Relaxed structures from a DFT study of Au on S's site in free-standing monolayer 1T-SnS2

They can include metastable forms and reference structures, such as a clean host or a free molecule. Learned potentials proposed many of the starting structures, and made any amorphous part.

A slab (AuS71Sn36, charge +2, net moment 1 μB), relaxed in r2SCAN+rVV10:
108
Lattice="21.931 0 0 -10.9655 18.9928 0 0 0 19" pbc="T T F"
S 1.819 1.06 7.943
S 20.11 1.06 7.943
S -0.001 4.212 7.943
S 3.703 4.25 7.948
S 18.225 4.249 7.947
S 10.964 16.827 7.949
S 5.487 1.064 8.003
S 9.144 1.077 8.042
S 12.785 1.077 8.042
S 16.442 1.064 8.003
S 7.334 4.239 8.05
S -1.838 7.387 8.003
S 1.836 7.387 8.003
S 5.509 7.4 8.05
S -3.678 10.548 8.043
S 3.676 10.548 8.042
S -0.001 10.552 8.016
S -5.498 13.701 8.043
S -1.837 13.713 8.026
S 1.835 13.712 8.025
S 5.497 13.701 8.043
S -7.316 16.875 8.003
S -3.655 16.883 8.016
S -0.002 16.893 8.025
S 3.654 16.883 8.016
S 7.313 16.875 8.003
S 10.965 4.241 8.086
S 14.594 4.239 8.051
S 9.148 7.393 8.106
S 12.781 7.393 8.107
S 16.419 7.4 8.051
S 7.326 10.543 8.087
S 10.964 10.54 8.107
S 14.602 10.542 8.087
S 9.14 13.687 8.051
S 12.789 13.687 8.051
Sn 1.893 3.204 9.327
Sn 20.035 3.204 9.327
Sn 10.964 18.918 9.329
Sn -0.001 6.34 9.446
Sn -7.304 18.989 9.445
Sn 7.301 18.989 9.445
Sn 5.506 3.17 9.47
Sn 9.145 3.167 9.543
Sn 12.782 3.167 9.545
Sn 16.422 3.169 9.471
Sn 3.669 6.351 9.471
Sn 18.259 6.351 9.47
Sn -5.489 9.505 9.544
Sn -1.827 9.506 9.478
Sn 1.825 9.505 9.48
Sn 5.487 9.504 9.544
Sn -7.307 12.654 9.545
Sn -3.652 12.665 9.512
Sn -0.001 12.667 9.488
Sn 3.649 12.665 9.511
Sn 7.305 12.654 9.546
Sn -5.475 15.825 9.479
Sn -1.824 15.825 9.488
Sn 1.822 15.825 9.486
Sn 5.473 15.825 9.479
Sn 9.127 15.806 9.471
Sn 12.801 15.806 9.47
Sn -3.649 18.988 9.479
Sn -0.002 18.988 9.511
Sn 3.647 18.988 9.479
Sn 7.32 6.338 9.552
Sn 10.963 6.335 9.585
Sn 14.608 6.338 9.555
Sn 9.139 9.495 9.586
Sn 12.789 9.495 9.586
Sn 10.964 12.649 9.555
S 3.602 2.122 10.895
S 18.326 2.122 10.895
S -1.813 5.225 10.895
S 1.81 5.225 10.895
S -0.002 8.418 10.944
S -5.504 17.95 10.944
S 5.501 17.95 10.943
S -9.175 17.978 10.896
S 9.172 17.978 10.896
Au -0.001 2.113 10.995
S 7.283 2.098 10.971
S 10.963 2.092 11.002
S 14.645 2.098 10.971
S 5.453 5.259 10.959
S 9.124 5.262 11.029
S 12.803 5.262 11.03
S 16.476 5.259 10.96
S -3.632 8.425 10.971
S 3.63 8.425 10.971
S 7.29 8.438 11.029
S 14.638 8.439 11.03
S -5.467 11.617 11.003
S -1.819 11.599 10.964
S 1.817 11.599 10.964
S 5.464 11.616 11.003
S 9.13 11.624 11.03
S 12.799 11.625 11.03
S -7.314 14.802 10.971
S -3.659 14.785 10.964
S -0.001 14.773 10.956
S 3.656 14.785 10.963
S 7.311 14.802 10.971
S 10.964 14.807 10.96
S -1.84 17.934 10.963
S 1.838 17.934 10.963
S 10.964 8.442 11.057

A slab (AuS71Sn36, charge +1), relaxed in r2SCAN+rVV10:
108
Lattice="21.931 0 0 -10.9655 18.9928 0 0 0 19" pbc="T T F"
S 1.819 1.062 7.988
S 5.48 1.057 8.029
S 9.137 1.056 8.042
S 12.794 1.056 8.041
S 16.453 1.059 8.027
S 20.115 1.062 7.987
S 0.001 4.209 7.989
S 3.694 4.243 7.97
S 7.321 4.223 8.025
S 10.966 4.221 8.036
S 14.61 4.224 8.024
S 18.238 4.244 7.969
S -1.826 7.382 8.03
S 1.828 7.382 8.03
S 5.491 7.394 8.024
S 9.141 7.388 8.031
S 12.791 7.388 8.031
S 16.442 7.394 8.024
S 0.001 10.549 8.044
S 10.966 10.548 8.029
S -3.654 10.551 8.042
S 3.655 10.55 8.042
S 7.311 10.552 8.035
S 14.622 10.552 8.035
S -5.482 13.718 8.041
S -1.827 13.717 8.047
S 1.828 13.717 8.046
S 5.483 13.718 8.04
S 9.135 13.708 8.022
S 12.797 13.708 8.022
S 10.967 16.842 7.97
S -7.313 16.887 8.028
S -3.656 16.885 8.043
S 0 16.883 8.046
S 3.657 16.884 8.041
S 7.314 16.886 8.026
Sn 1.899 3.207 9.369
Sn 20.032 3.207 9.367
Sn 10.968 18.915 9.371
Sn 5.511 3.17 9.48
Sn 9.145 3.166 9.504
Sn 12.786 3.166 9.503
Sn 16.421 3.17 9.479
Sn 0.002 6.343 9.491
Sn 7.32 6.337 9.494
Sn 10.966 6.333 9.501
Sn 14.612 6.337 9.494
Sn 3.675 6.354 9.481
Sn 18.259 6.353 9.48
Sn -5.486 9.503 9.503
Sn -1.827 9.504 9.507
Sn 1.828 9.504 9.507
Sn 5.488 9.503 9.503
Sn 9.14 9.496 9.5
Sn 12.792 9.496 9.5
Sn -7.307 12.656 9.502
Sn -3.653 12.664 9.511
Sn 0.001 12.665 9.514
Sn 3.654 12.663 9.51
Sn 7.308 12.657 9.501
Sn 10.966 12.652 9.491
Sn -5.476 15.825 9.505
Sn -1.825 15.827 9.513
Sn 1.826 15.827 9.513
Sn 5.477 15.824 9.503
Sn 9.129 15.804 9.478
Sn 12.803 15.802 9.478
Sn -7.299 18.988 9.489
Sn -3.648 18.989 9.507
Sn 0.001 18.991 9.511
Sn 3.65 18.989 9.505
Sn 7.301 18.987 9.486
S 3.614 2.126 10.927
S 18.319 2.125 10.925
S -1.819 5.231 10.926
S 1.82 5.231 10.927
S 5.472 5.269 10.948
S 16.46 5.269 10.947
S 10.966 14.786 10.945
S -9.171 17.967 10.926
S 9.171 17.966 10.925
Au 0.001 2.113 11.031
S 7.299 2.112 10.968
S 10.966 2.111 10.976
S 14.633 2.111 10.966
S 9.134 5.276 10.967
S 12.798 5.275 10.967
S -3.65 8.431 10.968
S 0.001 8.427 10.97
S 3.652 8.432 10.968
S 7.308 8.439 10.966
S 10.966 8.442 10.967
S 14.624 8.439 10.966
S -5.483 11.608 10.975
S -1.827 11.604 10.978
S 1.828 11.604 10.978
S 5.484 11.608 10.974
S 9.14 11.612 10.965
S 12.792 11.612 10.965
S -7.317 14.782 10.966
S -3.658 14.775 10.978
S 0.001 14.773 10.981
S 3.659 14.775 10.977
S 7.318 14.782 10.965
S -5.495 17.945 10.969
S -1.83 17.939 10.978
S 1.832 17.94 10.977
S 5.497 17.946 10.966

A slab (AuS71Sn36, net moment 1 μB), relaxed in r2SCAN+rVV10:
108
Lattice="21.931 0 0 -10.9655 18.9928 0 0 0 19" pbc="T T F"
S 1.853 1.067 7.987
S 5.469 1.055 8.017
S 9.145 1.056 8.018
S 12.79 1.056 8.024
S 16.463 1.056 8.032
S 20.075 1.071 8.001
S -0.005 4.225 7.973
S 3.694 4.241 7.953
S 7.32 4.221 8
S 10.968 4.214 8.011
S 14.615 4.22 8.011
S 18.24 4.237 7.972
S -1.825 7.387 8.001
S 1.822 7.388 7.996
S 5.498 7.4 7.99
S 9.137 7.391 8.002
S 12.796 7.39 8.005
S 16.433 7.397 7.999
S -0.001 10.548 8.006
S 14.62 10.55 8.01
S -3.656 10.553 8.011
S 3.656 10.555 8.009
S 7.311 10.552 8.009
S 10.966 10.555 8.011
S -5.476 13.721 8.017
S -1.832 13.72 8.016
S 1.832 13.722 8.018
S 5.476 13.723 8.021
S 9.143 13.72 8.019
S 12.786 13.718 8.017
S 10.963 16.844 8.002
S -7.314 16.882 8.021
S -3.656 16.874 8.017
S 0.001 16.884 8.021
S 3.657 16.876 8.026
S 7.313 16.884 8.031
Sn 1.895 3.205 9.354
Sn 20.039 3.203 9.38
Sn 3.672 6.353 9.447
Sn 10.965 18.924 9.435
Sn 5.509 3.166 9.464
Sn 9.144 3.165 9.479
Sn 12.787 3.164 9.486
Sn 16.424 3.166 9.481
Sn 0 6.344 9.465
Sn 7.319 6.336 9.463
Sn 10.965 6.332 9.474
Sn 14.612 6.335 9.473
Sn 18.259 6.352 9.458
Sn -5.488 9.503 9.475
Sn -1.828 9.505 9.472
Sn 1.828 9.505 9.469
Sn 5.488 9.504 9.471
Sn 9.14 9.498 9.475
Sn 12.79 9.498 9.477
Sn -7.308 12.658 9.483
Sn -3.655 12.665 9.482
Sn 0 12.666 9.481
Sn 3.654 12.666 9.484
Sn 7.307 12.659 9.486
Sn 10.965 12.658 9.485
Sn -9.127 15.809 9.489
Sn -5.48 15.827 9.486
Sn -1.827 15.828 9.486
Sn 1.827 15.829 9.49
Sn 5.479 15.827 9.495
Sn 9.126 15.809 9.494
Sn -7.308 18.986 9.489
Sn -3.652 18.989 9.485
Sn 0 18.991 9.489
Sn 3.652 18.989 9.497
Sn 7.307 18.986 9.504
S 3.622 2.136 10.921
S 18.306 2.134 10.94
S -1.818 5.266 10.918
S 1.822 5.26 10.907
S 5.478 5.277 10.92
S 9.128 5.276 10.939
S 12.798 5.277 10.945
S 16.451 5.278 10.933
S -3.653 8.436 10.937
S 0.001 8.436 10.935
S 3.654 8.433 10.931
S 7.307 8.437 10.936
S 10.964 8.444 10.942
S 14.622 8.439 10.941
S -1.831 11.602 10.946
S 1.831 11.601 10.946
S 9.143 11.6 10.95
S 12.787 11.601 10.949
Au 0.013 2.149 11.047
S 7.305 2.125 10.95
S 10.962 2.111 10.954
S 14.623 2.125 10.962
S -5.471 11.6 10.951
S 5.471 11.598 10.951
S -7.309 14.772 10.955
S -3.655 14.772 10.952
S -0.001 14.775 10.954
S 3.653 14.77 10.958
S 7.31 14.77 10.961
S 10.966 14.773 10.953
S -9.104 17.92 10.962
S -5.491 17.943 10.955
S -1.822 17.938 10.955
S 1.818 17.937 10.961
S 5.49 17.94 10.968
S 9.109 17.918 10.969

A slab (AuS71Sn36, net moment 1 μB), relaxed in r2SCAN+rVV10:
108
Lattice="21.931 0 0 -10.9655 18.9928 0 0 0 19" pbc="T T F"
S 1.83 1.037 7.995
S 9.14 1.049 8.03
S 5.48 1.061 8.031
S 12.791 1.059 8.022
S 16.452 1.055 8.007
S 20.103 1.063 7.976
S -0.021 4.237 7.996
S 3.696 4.243 7.997
S 7.309 4.226 8.028
S 10.97 4.222 8.028
S 14.602 4.23 8.013
S 18.239 4.251 7.97
S -1.822 7.376 8.04
S 1.828 7.384 8.036
S 5.49 7.38 8.025
S 9.14 7.383 8.025
S 12.794 7.378 8.023
S 16.443 7.395 8.026
S 7.316 10.548 8.015
S 10.963 10.547 8.011
S -3.658 10.554 8.039
S 0.008 10.552 8.037
S 3.647 10.553 8.028
S 14.631 10.551 8.024
S -5.476 13.709 8.028
S -1.827 13.717 8.032
S 1.827 13.71 8.024
S 5.481 13.715 8.01
S 9.139 13.696 7.991
S 12.8 13.709 8.005
S 10.973 16.849 7.958
S -7.316 16.895 8.022
S -3.646 16.888 8.027
S -0.006 16.887 8.024
S 3.661 16.886 8.009
S 7.307 16.89 7.995
Sn 1.891 3.203 9.415
Sn 20.034 3.208 9.366
Sn 9.129 15.803 9.447
Sn 10.967 18.918 9.373
Sn 10.965 -0.002 9.493
Sn 5.508 3.166 9.496
Sn 9.145 3.165 9.5
Sn 12.786 3.166 9.492
Sn 16.421 3.17 9.467
Sn 0.004 6.342 9.507
Sn 7.317 6.334 9.497
Sn 10.965 6.332 9.496
Sn 14.613 6.336 9.49
Sn -3.67 6.354 9.489
Sn 3.67 6.352 9.494
Sn -5.485 9.503 9.502
Sn -1.826 9.504 9.511
Sn 1.828 9.503 9.504
Sn 5.487 9.502 9.492
Sn 9.14 9.494 9.486
Sn 12.793 9.496 9.489
Sn -7.305 12.657 9.489
Sn -3.652 12.665 9.501
Sn 0.001 12.665 9.5
Sn 3.654 12.663 9.487
Sn 7.309 12.655 9.473
Sn 10.967 12.652 9.468
Sn -9.125 15.805 9.469
Sn -5.476 15.826 9.494
Sn -1.825 15.827 9.496
Sn 1.826 15.827 9.486
Sn 5.478 15.824 9.469
Sn -7.301 18.991 9.495
Sn -3.65 18.99 9.498
Sn 3.649 18.989 9.478
Sn 7.3 18.986 9.467
S 14.629 2.109 10.949
S 18.307 2.11 10.918
S -1.827 5.231 10.939
S 16.452 5.271 10.946
S 9.141 11.614 10.942
S 12.788 11.619 10.949
S 3.667 14.774 10.949
S 7.315 14.78 10.931
S 10.965 14.776 10.923
S -9.169 17.95 10.928
S 5.492 17.939 10.938
S 9.143 17.952 10.912
Au -0.02 2.107 11.042
S 3.664 2.101 10.957
S 7.305 2.109 10.97
S 10.979 2.102 10.967
S 1.827 5.292 10.961
S 5.48 5.274 10.959
S 9.138 5.284 10.967
S 12.798 5.273 10.96
S -3.664 8.432 10.975
S 0.006 8.433 10.978
S 3.654 8.44 10.967
S 7.32 8.441 10.96
S 10.961 8.443 10.958
S 14.626 8.436 10.962
S -5.482 11.61 10.967
S -1.829 11.62 10.974
S 1.832 11.612 10.966
S 5.484 11.624 10.955
S -7.326 14.772 10.957
S -3.648 14.771 10.966
S 0 14.775 10.963
S -5.492 17.946 10.965
S -1.824 17.937 10.964
S 1.832 17.945 10.954

A slab (AuS71Sn36, charge +1), relaxed in HSE06:
108
Lattice="21.9573 0 0 -10.9787 19.0156 0 0 0 19" pbc="T T F"
S 3.696 4.247 7.948
S 18.261 4.247 7.949
S 1.815 1.064 7.976
S 5.485 1.057 8.006
S 9.148 1.056 8.018
S 12.81 1.056 8.018
S 16.473 1.058 8.008
S 20.142 1.065 7.979
S -0.002 4.208 7.975
S 7.329 4.228 7.999
S 10.979 4.226 8.01
S 14.627 4.228 7.999
S -1.829 7.389 8.006
S 1.829 7.389 8.006
S 5.497 7.404 7.999
S 9.152 7.398 8.006
S 12.805 7.398 8.006
S 16.461 7.403 7.999
S -3.659 10.563 8.018
S 0 10.562 8.019
S 3.659 10.564 8.018
S 7.319 10.566 8.011
S 10.978 10.562 8.006
S 14.638 10.565 8.01
S -5.49 13.735 8.018
S -1.829 13.733 8.024
S 1.83 13.734 8.024
S 5.49 13.735 8.019
S 9.146 13.726 8.002
S 12.811 13.725 8.001
S -7.323 16.907 8.007
S -3.661 16.904 8.02
S 0.001 16.903 8.024
S 3.662 16.904 8.021
S 7.323 16.908 8.009
S 10.979 16.866 7.954
Sn 1.901 3.21 9.336
Sn 20.055 3.211 9.34
Sn 10.98 18.938 9.346
Sn 5.518 3.173 9.44
Sn 16.439 3.174 9.441
Sn 3.678 6.361 9.44
Sn 18.279 6.362 9.441
Sn 9.139 15.822 9.444
Sn 12.819 15.821 9.442
Sn 9.156 3.17 9.462
Sn 12.801 3.17 9.463
Sn 7.328 6.344 9.453
Sn 10.978 6.341 9.46
Sn 14.629 6.345 9.453
Sn 0 6.352 9.452
Sn -5.494 9.514 9.462
Sn -1.83 9.515 9.467
Sn 1.83 9.515 9.467
Sn 5.494 9.514 9.463
Sn 9.15 9.508 9.461
Sn 12.807 9.508 9.46
Sn -7.316 12.671 9.463
Sn -3.657 12.678 9.471
Sn 0 12.68 9.475
Sn 3.657 12.678 9.472
Sn 7.316 12.672 9.464
Sn 10.979 12.668 9.455
Sn -5.482 15.843 9.467
Sn -1.827 15.845 9.475
Sn 1.827 15.845 9.476
Sn 5.482 15.843 9.469
Sn -7.307 19.009 9.453
Sn -3.652 19.012 9.467
Sn 0 19.013 9.472
Sn 3.653 19.012 9.468
Sn 7.307 19.01 9.455
S 3.621 2.128 10.873
S 7.308 2.115 10.911
S 10.978 2.114 10.919
S 14.648 2.115 10.912
S 18.336 2.128 10.876
S -1.823 5.241 10.874
S 1.823 5.24 10.873
S 5.478 5.275 10.89
S 9.145 5.282 10.909
S 12.812 5.282 10.91
S 16.479 5.276 10.891
S -3.656 8.442 10.911
S 0 8.438 10.914
S 3.655 8.441 10.911
S 7.317 8.449 10.91
S 14.64 8.449 10.91
S 10.979 8.452 10.911
S -5.49 11.621 10.919
S -1.83 11.617 10.923
S 1.83 11.617 10.923
S 5.49 11.621 10.92
S 9.15 11.625 10.911
S 12.807 11.625 10.91
S -7.325 14.799 10.912
S -3.662 14.792 10.923
S 0 14.79 10.927
S 3.662 14.792 10.924
S 7.325 14.799 10.914
S 10.979 14.803 10.893
S -9.178 17.986 10.878
S -5.5 17.966 10.915
S -1.832 17.961 10.923
S 1.833 17.961 10.924
S 5.5 17.966 10.916
S 9.18 17.987 10.879
Au 0.001 2.115 11.052

A slab (AuS71Sn36, charge -1, net moment 2 μB), relaxed in r2SCAN+rVV10:
108
Lattice="21.931 0 0 -10.9655 18.9928 0 0 0 19" pbc="T T F"
S 1.863 1.037 7.962
S 20.069 1.037 7.965
S 5.484 1.054 7.997
S 9.147 1.053 8.001
S 12.786 1.054 8.002
S 16.45 1.055 7.999
S 3.694 4.245 7.97
S 7.319 4.231 7.999
S 10.967 4.224 8.006
S 14.613 4.232 8.001
S 18.24 4.244 7.974
S 0 4.264 7.964
S -1.825 7.389 8.002
S 1.826 7.389 8.001
S 5.495 7.391 8.001
S 9.138 7.388 8.009
S 12.796 7.387 8.01
S 16.437 7.391 8.003
S -3.656 10.562 8.006
S 0.001 10.559 7.998
S 3.657 10.562 8.005
S 7.312 10.553 8.008
S 10.967 10.554 8.01
S 14.621 10.552 8.01
S -5.475 13.712 8.005
S -1.83 13.716 8.003
S 1.831 13.716 8.003
S 5.476 13.713 8.004
S 9.142 13.707 8.002
S 12.791 13.707 8.002
S 10.966 16.843 7.974
S -7.308 16.884 7.999
S -3.649 16.88 7.995
S 0.001 16.887 8.001
S 3.651 16.881 7.995
S 7.309 16.885 8
Sn 1.885 3.2 9.384
Sn 20.049 3.2 9.391
Sn 10.967 18.93 9.391
Sn 3.661 -0.002 9.468
Sn 10.966 -0.001 9.469
Sn 18.272 -0.001 9.471
Sn 5.504 3.164 9.463
Sn 9.144 3.165 9.472
Sn 12.789 3.165 9.473
Sn 16.429 3.164 9.467
Sn 0.001 6.339 9.472
Sn 7.314 6.334 9.472
Sn 10.966 6.333 9.479
Sn 14.618 6.334 9.475
Sn -3.662 6.352 9.467
Sn 3.663 6.352 9.465
Sn -5.483 9.503 9.478
Sn -1.825 9.503 9.47
Sn 1.827 9.503 9.469
Sn 5.485 9.503 9.475
Sn 9.139 9.498 9.48
Sn 12.793 9.498 9.481
Sn -7.305 12.66 9.477
Sn -3.653 12.664 9.474
Sn 0.001 12.664 9.469
Sn 3.654 12.665 9.472
Sn 7.307 12.66 9.475
Sn 10.966 12.66 9.475
Sn -9.124 15.813 9.466
Sn -5.477 15.828 9.467
Sn -1.826 15.828 9.467
Sn 1.828 15.828 9.467
Sn 5.479 15.828 9.466
Sn 9.126 15.813 9.466
Sn -3.651 18.99 9.465
Sn 3.653 18.991 9.466
S 3.685 2.097 10.932
S 7.313 2.118 10.937
S 10.966 2.101 10.943
S 14.619 2.118 10.939
S 18.247 2.097 10.935
S -1.83 5.311 10.936
S 1.831 5.309 10.933
S 5.485 5.278 10.929
S 9.134 5.28 10.942
S 12.797 5.28 10.943
S 16.447 5.278 10.932
S -3.662 8.44 10.942
S 0.001 8.44 10.938
S 3.663 8.44 10.94
S 7.312 8.437 10.943
S 10.966 8.442 10.947
S 14.62 8.437 10.945
S -5.473 11.614 10.948
S -1.83 11.614 10.941
S 1.832 11.614 10.939
S 5.474 11.614 10.946
S 9.143 11.61 10.944
S 12.788 11.611 10.945
S -7.315 14.769 10.94
S -3.651 14.769 10.939
S 0.001 14.774 10.937
S 3.653 14.769 10.938
S 7.315 14.769 10.94
S 10.967 14.772 10.931
S -9.108 17.92 10.934
S -5.484 17.941 10.934
S -1.821 17.94 10.936
S 1.822 17.94 10.937
S 5.485 17.94 10.935
S 9.111 17.921 10.935
Au 0.004 2.114 11.038

A slab (AuS71Sn36, charge -1, net moment 2 μB), relaxed in HSE06:
108
Lattice="21.9573 0 0 -10.9787 19.0156 0 0 0 19" pbc="T T F"
S 1.891 1.022 7.942
S 20.067 1.022 7.942
S 9.155 1.057 7.927
S 12.803 1.057 7.928
S 10.979 4.23 7.941
S -0.001 4.296 7.942
S -3.663 10.569 7.928
S 0 10.573 7.92
S 3.663 10.569 7.928
S 7.323 10.563 7.942
S 14.635 10.563 7.942
S -5.487 13.728 7.928
S -1.83 13.733 7.913
S 1.831 13.734 7.913
S 5.487 13.729 7.928
S -3.652 16.899 7.919
S 0 16.904 7.913
S 3.653 16.899 7.92
S 5.502 1.055 7.953
S 16.455 1.055 7.953
S 3.681 4.238 7.979
S 7.319 4.229 7.955
S 14.639 4.229 7.955
S 18.277 4.239 7.98
S -1.835 7.408 7.954
S 1.835 7.408 7.953
S 5.492 7.394 7.955
S 9.148 7.395 7.95
S 12.81 7.395 7.95
S 16.466 7.394 7.956
S 10.979 10.566 7.95
S 9.152 13.733 7.956
S 12.806 13.733 7.956
S -7.311 16.893 7.954
S 7.311 16.892 7.954
S 10.979 16.879 7.98
Sn 3.663 -0.001 9.424
Sn 10.979 -0.001 9.37
Sn 18.295 -0.001 9.423
Sn 1.862 3.189 9.405
Sn 5.504 3.157 9.425
Sn 9.154 3.166 9.39
Sn 12.804 3.166 9.391
Sn 16.453 3.157 9.425
Sn 20.095 3.189 9.406
Sn 0 6.342 9.424
Sn 7.317 6.338 9.407
Sn 10.979 6.339 9.399
Sn 14.641 6.338 9.408
Sn -3.656 6.358 9.426
Sn 3.656 6.358 9.425
Sn -5.488 9.514 9.391
Sn -1.828 9.513 9.381
Sn 1.829 9.513 9.381
Sn 5.489 9.514 9.391
Sn 9.15 9.508 9.399
Sn 12.808 9.508 9.399
Sn -7.314 12.675 9.391
Sn -3.658 12.678 9.37
Sn 0 12.678 9.361
Sn 3.659 12.678 9.371
Sn 7.314 12.675 9.391
Sn 10.979 12.68 9.408
Sn -9.13 15.84 9.426
Sn -5.485 15.845 9.381
Sn -1.829 15.847 9.361
Sn 1.829 15.847 9.361
Sn 5.485 15.846 9.382
Sn 9.131 15.84 9.426
Sn -3.656 19.013 9.38
Sn 3.656 19.013 9.381
Sn 10.979 18.979 9.405
S 7.357 2.112 10.849
S 10.979 2.106 10.836
S 14.601 2.112 10.85
S 9.156 5.284 10.847
S 12.801 5.284 10.848
S 0 8.488 10.841
S 3.678 8.484 10.85
S 7.324 8.457 10.848
S 10.979 8.452 10.849
S 14.634 8.457 10.848
S -5.483 11.625 10.836
S -1.83 11.634 10.822
S 1.83 11.634 10.822
S 5.484 11.624 10.836
S 9.147 11.614 10.848
S 12.811 11.614 10.848
S -3.648 14.784 10.821
S 0 14.791 10.812
S 3.648 14.784 10.822
S -5.457 17.941 10.84
S 5.458 17.942 10.841
S -1.819 17.953 10.821
S 1.819 17.953 10.822
S 3.767 2.075 10.901
S 18.19 2.074 10.901
S 5.505 5.291 10.864
S 16.453 5.291 10.864
S -1.85 5.395 10.901
S 1.85 5.395 10.901
S -3.677 8.485 10.85
S -7.299 14.758 10.85
S 7.3 14.759 10.85
S 10.979 14.773 10.865
S -9.061 17.886 10.902
S 9.062 17.886 10.901
Au 0.001 2.114 11.087

A slab (AuS71Sn36, charge -2, net moment 1 μB), relaxed in r2SCAN+rVV10:
108
Lattice="21.931 0 0 -10.9655 18.9928 0 0 0 19" pbc="T T F"
S 3.69 4.243 7.949
S -0.002 4.272 7.935
S -3.655 10.563 7.948
S 0 10.559 7.94
S 3.656 10.565 7.948
S -1.83 13.719 7.95
S 1.897 1.053 7.969
S 5.476 1.053 7.983
S 9.153 1.054 7.969
S 12.783 1.054 7.975
S 16.456 1.053 7.996
S 20.031 1.054 7.98
S 7.317 4.227 7.966
S 10.968 4.217 7.97
S 14.619 4.226 7.977
S 18.244 4.239 7.963
S -1.825 7.39 7.955
S 1.825 7.39 7.952
S 5.5 7.39 7.95
S 9.134 7.385 7.958
S 12.801 7.384 7.962
S 16.433 7.388 7.957
S 14.622 10.55 7.954
S 7.312 10.552 7.953
S 10.966 10.561 7.96
S -5.466 13.717 7.951
S 1.833 13.719 7.953
S 5.467 13.718 7.957
S 9.149 13.725 7.973
S 12.782 13.723 7.97
S -7.307 16.886 7.976
S -3.647 16.876 7.952
S 0.002 16.893 7.959
S 3.65 16.877 7.961
S 7.307 16.887 7.986
S 10.964 16.853 8.006
Sn 10.966 -0.001 9.438
Sn 1.878 3.194 9.365
Sn 5.501 3.159 9.444
Sn 9.143 3.164 9.441
Sn 12.79 3.164 9.448
Sn 20.054 3.194 9.385
Sn 0.001 6.34 9.433
Sn 7.314 6.334 9.427
Sn 10.966 6.333 9.433
Sn 14.619 6.333 9.436
Sn -3.661 6.352 9.43
Sn 3.662 6.352 9.421
Sn -5.483 9.504 9.423
Sn -1.826 9.504 9.415
Sn 1.827 9.504 9.413
Sn 5.485 9.504 9.42
Sn 9.14 9.5 9.426
Sn 12.792 9.5 9.428
Sn -7.305 12.661 9.424
Sn -3.654 12.666 9.417
Sn 0.001 12.665 9.414
Sn 3.656 12.666 9.421
Sn 7.306 12.661 9.428
Sn 10.966 12.667 9.438
Sn -5.48 15.83 9.427
Sn -1.827 15.83 9.421
Sn 1.829 15.83 9.426
Sn 5.481 15.829 9.437
Sn -3.651 18.99 9.435
Sn 3.653 18.989 9.447
Sn 16.432 3.159 9.459
Sn -9.122 15.821 9.462
Sn 9.123 15.821 9.468
Sn 10.966 18.941 9.499
Sn -7.31 18.987 9.467
Sn 7.311 18.987 9.479
S 3.685 2.111 10.924
S 7.32 2.129 10.915
S 10.964 2.101 10.915
S 14.609 2.129 10.926
S 18.243 2.109 10.94
S -1.83 5.346 10.911
S 1.835 5.337 10.901
S 5.491 5.289 10.893
S 9.131 5.286 10.902
S 12.797 5.286 10.907
S 16.442 5.29 10.905
S -3.664 8.446 10.891
S 3.666 8.442 10.886
S 7.312 8.437 10.891
S 10.965 8.445 10.897
S 14.62 8.44 10.896
S 0.002 8.451 10.887
S -5.462 11.607 10.894
S -1.832 11.615 10.885
S 1.834 11.614 10.886
S 5.463 11.604 10.896
S 9.147 11.598 10.899
S 12.787 11.599 10.898
S -7.3 14.746 10.904
S 7.303 14.744 10.911
S -3.647 14.762 10.891
S -0.001 14.771 10.89
S 3.647 14.76 10.898
S 10.967 14.752 10.921
S -5.467 17.936 10.909
S -1.811 17.936 10.902
S 1.809 17.935 10.908
S 5.468 17.933 10.921
S 9.007 17.85 10.99
S -9 17.85 10.984
Au 0.008 2.187 11.065
